Relaxed surfaces of LiAsO3 (R3c)

Miller indices refer to the conventional cell with roughly a = 4.8 Å, c = 12.8 Å. A slab's termination, or an adsorbate's site, needn't be the most stable one. Unless it was free, the lattice is the bulk crystal's, which may come from another functional.

A (11-26) slab (14 As, 14 Li and 42 O atoms), relaxed in r2SCAN with the first 30 atoms held:
70
Lattice="6.9867 0 0 -3.3587 7.6888 0 0 0 24.3866" pbc="T T F"
Li -1.176 4.064 10.246
Li 2.317 4.064 10.246
O -0.121 7.624 10.197
O 2.012 2.167 10.395
O 0.684 5.067 10.444
As 0.308 1.661 10.707
As 3.802 1.661 10.707
O 5.506 1.07 10.775
O 3.372 5.813 10.824
O 4.177 3.398 11.022
O -0.121 3.046 11.781
Li -1.042 7.175 11.83
Li 2.452 7.175 11.83
O 0.684 0.489 12.028
O -1.346 5.278 11.979
As 0.443 4.772 12.291
As 3.936 4.772 12.291
O 3.372 1.235 12.408
O 2.147 4.18 12.359
O 0.819 6.509 12.605
Li -1.042 2.597 13.413
Li 2.452 2.597 13.413
O 3.507 6.157 13.365
O 5.64 0.7 13.563
O 4.312 3.6 13.612
As 0.443 0.194 13.874
As 3.936 0.194 13.874
O -1.212 7.291 13.942
O 0.013 4.346 13.991
O 0.819 1.931 14.189
O 4.605 3.446 6.605
O -0.272 1.414 6.81
O 0.421 4.292 6.997
Li -1.39 5.199 7.023
Li 1.935 5.781 7.07
Li 1.526 0.179 7.231
O 2.121 2.166 7.287
O 3.963 6.375 7.38
As 0.42 2.726 7.502
O -0.117 6.795 7.555
As 3.547 3.056 7.772
Li 5.689 0.777 8.313
O 2.918 4.372 8.598
O 1.965 6.655 8.835
O 4.215 1.941 8.888
As 3.801 6.254 9.088
O -0.098 2.756 9.185
As 0.21 6.339 9.158
O -1.512 5.527 9.256
O 0.531 0.297 9.406
Li 2.034 5.379 14.266
O 3.51 1.52 14.978
Li -0.83 5.615 14.968
O 2.237 3.807 15.195
O 1.001 6.676 15.165
As 4.023 3.252 15.545
O -1.182 2.762 15.556
As 0.606 3.068 15.581
O 3.61 7.573 15.588
O 4.528 5.079 15.722
As 4.082 6.373 16.741
O 0.087 5.023 16.85
As 0.972 6.429 16.934
O 0.837 2.254 17.003
O 3.852 2.885 17.167
Li 5.555 1.898 17.368
O 2.575 5.866 17.407
Li 2.556 1.412 17.463
O 4.18 0.179 17.691
O -1.82 6.987 17.767

A (11-20) slab (20 As, 20 Li and 60 O atoms), relaxed in r2SCAN:
100
Lattice="8.3904 0 0 -2.7968 8.3728 0 0 0 25.6644" pbc="T T F"
Li -1.618 6.86 6.191
O 0.52 0.151 6.59
O -0.446 5.215 6.731
O 5.304 0.534 6.895
O 2.894 5.769 7.033
Li 6.91 1.625 7.216
O 5.422 5.7 7.153
O 2.946 1.147 7.335
O 0.41 2.663 7.482
Li 1.427 4.514 7.532
As 1.249 1.224 7.606
Li 4.079 2.753 7.786
As 6.738 4.75 7.75
O 6.051 3.245 7.993
As 4.38 0.024 8.166
As 3.961 6.308 8.172
O 2.606 3.297 8.844
O 0.206 7.436 8.8
O 5.29 7.364 8.846
O 2.8 7.434 8.984
O 1.096 1.004 9.392
O 4.386 1.3 9.444
O -1.234 5.198 9.397
O 4.078 5.264 9.578
O 6.995 1.202 9.756
Li 0.2 2.809 9.798
O 1.347 5.239 9.759
As 2.833 4.063 10.306
As -0.003 6.248 10.301
As 5.546 8.29 10.33
Li 2.729 0.638 10.372
Li 5.634 4.72 10.446
As 5.618 1.93 10.582
Li 2.723 6.725 10.62
O -1.367 7.351 10.892
O 4.365 3.208 10.978
O 6.816 3.171 11.199
O 1.609 3.104 11.275
O 1.142 7.405 11.292
O 4.344 7.373 11.359
O 0.197 1.026 11.845
O 2.949 5.225 11.84
O -0.245 5.273 11.862
O 5.404 1.033 12.019
O 2.86 1.086 12.249
O 5.621 5.255 12.226
Li -1.355 6.761 12.727
Li 7.025 0.472 12.801
As 1.402 2.022 12.76
As 7.017 4.109 12.76
Li 1.375 4.725 12.821
As 4.159 6.156 12.781
Li 4.151 2.626 12.875
As 1.342 8.256 12.896
O 0.05 3.192 13.325
O 2.832 7.33 13.403
O 5.417 7.302 13.619
O 5.785 3.14 13.731
O 2.533 3.194 13.704
O 0.164 7.287 13.791
O -1.219 5.265 14.249
O 4.387 1.013 14.32
O 3.955 5.293 14.34
O 1.215 1.084 14.365
O 7.167 1.117 14.627
O 1.426 5.251 14.712
Li 5.553 4.617 14.958
As -2.725 8.226 15.042
Li 0.048 2.637 15.1
As 5.654 1.978 15.257
As 2.781 4.138 15.276
As -0.054 6.188 15.298
Li 2.744 6.892 15.276
O 4.124 3.124 15.814
O -1.381 7.462 15.88
O 6.889 3.142 16.037
Li 3.343 0.762 16.052
O 1.54 3.115 16.182
O 4.414 7.581 16.167
O 1.117 7.233 16.255
O 5.595 5.297 16.603
O 5.34 1.196 16.708
O -0.311 5.267 16.796
O 3.017 5.332 16.808
As 6.756 4.196 17.435
As 4.401 6.283 17.432
O 0.447 1.122 17.521
Li 6.845 0.658 17.729
As 1.13 2.624 17.805
Li 4.231 2.411 18.134
As 1.293 7.387 18.059
O 3.226 0.441 18.192
O 2.998 7.426 18.262
Li -1.497 7.898 18.256
O -0.173 3.549 18.45
O 5.696 3.647 18.577
O 5.358 6.757 18.693
O 2.354 3.02 18.836
O 0.674 6.276 19.092
Li 1.238 4.604 19.493

A (02-21) slab (20 As, 20 Li and 60 O atoms), relaxed in r2SCAN with the first 34 atoms held:
100
Lattice="8.8275 0 0 2.6583 9.3166 0 0 0 24.4683" pbc="T T F"
O 4.958 0.5 10.736
O 6.288 5.158 10.736
Li 6.326 3.233 10.786
Li 7.655 7.891 10.786
O 7.345 1.419 11.21
As 8.889 2.501 11.231
O 1.389 3.723 11.168
O 8.674 6.077 11.21
As 10.218 7.159 11.231
O 2.718 8.381 11.168
Li 3.455 1.533 11.821
O 3.735 4.576 11.77
Li 4.784 6.191 11.821
O 5.064 9.234 11.77
O 5.277 2.536 12.245
O 7.83 3.722 12.202
O 6.606 7.194 12.245
O 9.159 8.38 12.202
As 6.018 0.802 12.266
As 7.347 5.46 12.266
O 0.545 1.759 12.804
O 1.874 6.418 12.804
Li 1.912 4.492 12.855
Li 3.241 9.15 12.855
O 4.474 0.324 13.237
O 5.803 4.982 13.237
O 2.931 2.679 13.279
As 4.476 3.761 13.3
O 4.261 7.337 13.279
As 5.805 8.419 13.3
O 6.819 1.177 13.839
O 8.149 5.835 13.839
Li 7.868 2.792 13.89
Li 9.198 7.451 13.89
O 11.031 8.02 6.423
O 1.479 0.889 6.638
O 6.841 3.634 7.097
As 2.927 9.256 7.187
Li 5.991 8.516 7.308
Li 4.833 3.742 7.448
O 7.949 8.756 7.505
Li 2.182 2.4 7.573
O 5.345 6.531 7.618
O 4.008 1.919 7.665
O 9.26 6.093 7.693
Li 2.365 6.329 7.755
O 7.792 1.007 7.901
As 7.243 2.59 8.27
As 8.518 7.429 8.289
O 2.11 4.009 8.595
O 3.295 8.484 8.709
O 2.997 0.072 9.151
As 4.265 1.38 9.235
O 4.434 4.726 9.151
Li 9.335 4.869 9.206
As 5.596 6.096 9.214
O 5.9 2.25 9.264
O 7.203 6.917 9.297
O 8.209 3.275 9.537
O 9.469 8.005 9.677
Li 7.886 0.208 9.781
O 0.84 1.269 10.145
As 2.889 4.22 10.111
O 2.195 5.978 10.132
As 4.248 8.886 10.208
O 3.45 2.489 10.276
O 4.75 7.175 10.278
O 9.705 3.749 14.21
O 10.99 8.443 14.192
O 2.134 0.321 14.333
As 1.618 2.04 14.277
O 3.489 4.969 14.364
As 2.93 6.724 14.372
Li 5.024 1.157 14.823
O 4.957 2.968 14.889
O 6.273 7.641 14.977
O 7.313 4.015 15.123
As 8.937 4.897 15.245
O 8.603 8.729 15.2
As 7.677 0.261 15.3
O 8.88 1.575 15.333
O 10.103 6.256 15.318
Li 5.246 6.046 15.386
O 2.362 2.507 15.846
O 3.655 6.974 15.895
As 6.065 3.499 16.16
As 7.302 8.278 16.199
O 4.13 0.569 16.561
Li 3.406 4.401 16.686
O 5.338 4.8 16.848
O 10.541 8.952 16.838
O 6.624 2.103 16.855
O 9.105 4.492 16.861
Li 3.542 8.496 16.991
Li 8.608 2.497 17.128
Li 9.727 7.099 17.079
As 2.846 1.621 17.274
O 7.709 7.233 17.365
O 1.644 0.673 17.844
O 3.587 2.838 18.057

A (21-31) slab (14 As, 14 Li and 42 O atoms), relaxed in r2SCAN with the first 26 atoms held:
70
Lattice="5.0347 0 0 -1.9567 10.7417 0 0 0 25.2364" pbc="T T F"
O 2.721 5.775 10.521
Li 0.511 2.517 10.679
O -1.205 8.046 10.979
As 2.571 0.581 11.127
O 4.201 3.701 11.389
Li -1.632 9.861 11.466
O 0.203 6.06 11.749
O 0.938 1.101 11.914
O 1.684 3.815 11.882
As 0.428 7.925 11.914
O 0.39 9.72 12.095
Li 3.215 6.462 12.252
O 3.456 1.249 12.552
As 0.241 4.526 12.701
Li 3.029 3.064 13.039
O 1.871 7.646 12.962
O 2.908 10.004 13.323
As 0.054 1.128 13.487
O 3.643 5.046 13.487
O -0.646 7.76 13.455
O 0.017 2.923 13.668
Li 0.885 10.407 13.826
O 1.125 5.193 14.126
As 2.945 8.471 14.274
O 1.497 0.849 14.535
Li 0.698 7.008 14.612
O -0.009 6.011 6.272
O 1.592 2.712 6.836
Li 2.163 9.345 6.815
O 0.442 8.723 6.909
Li 3.428 5.289 7.049
Li 3.21 1.908 7.318
O 4.422 0.317 7.385
As 0.404 7.155 7.372
O 4.069 3.688 7.752
As 0.568 3.115 8.034
O 1.954 6.664 8.096
O 3.024 8.957 8.554
O -0.662 6.689 8.739
As 0.023 0.026 8.915
O 0.165 1.84 9.124
O 1.288 4.199 9.234
As 2.922 7.48 9.535
O -0.359 10.546 9.685
Li 0.699 5.954 9.901
O 2.608 2.225 10.079
O 1.312 7.872 10.292
O 2.081 10.626 10.323
As 2.692 3.987 10.476
O 2.491 3.231 14.842
O 4.045 1.018 14.909
As 2.689 4.984 15.027
O 1.279 8.954 14.96
O 2.646 6.845 15.219
Li 4.455 2.803 15.629
O -1.243 9.114 15.813
As 2.113 1.769 16.012
O -0.83 4.64 15.977
O -0.1 7.052 16.471
As 0.488 9.135 16.504
O 0.709 2.203 16.76
O 1.826 5.04 16.754
O 2.39 0.056 16.858
Li 4.476 0.828 16.969
Li 2.976 7.625 17.007
O 3.289 2.291 17.115
As 0.188 5.51 17.078
O 1.489 8.616 17.715
Li 3.169 3.875 18.037
O -0.346 5.106 18.564
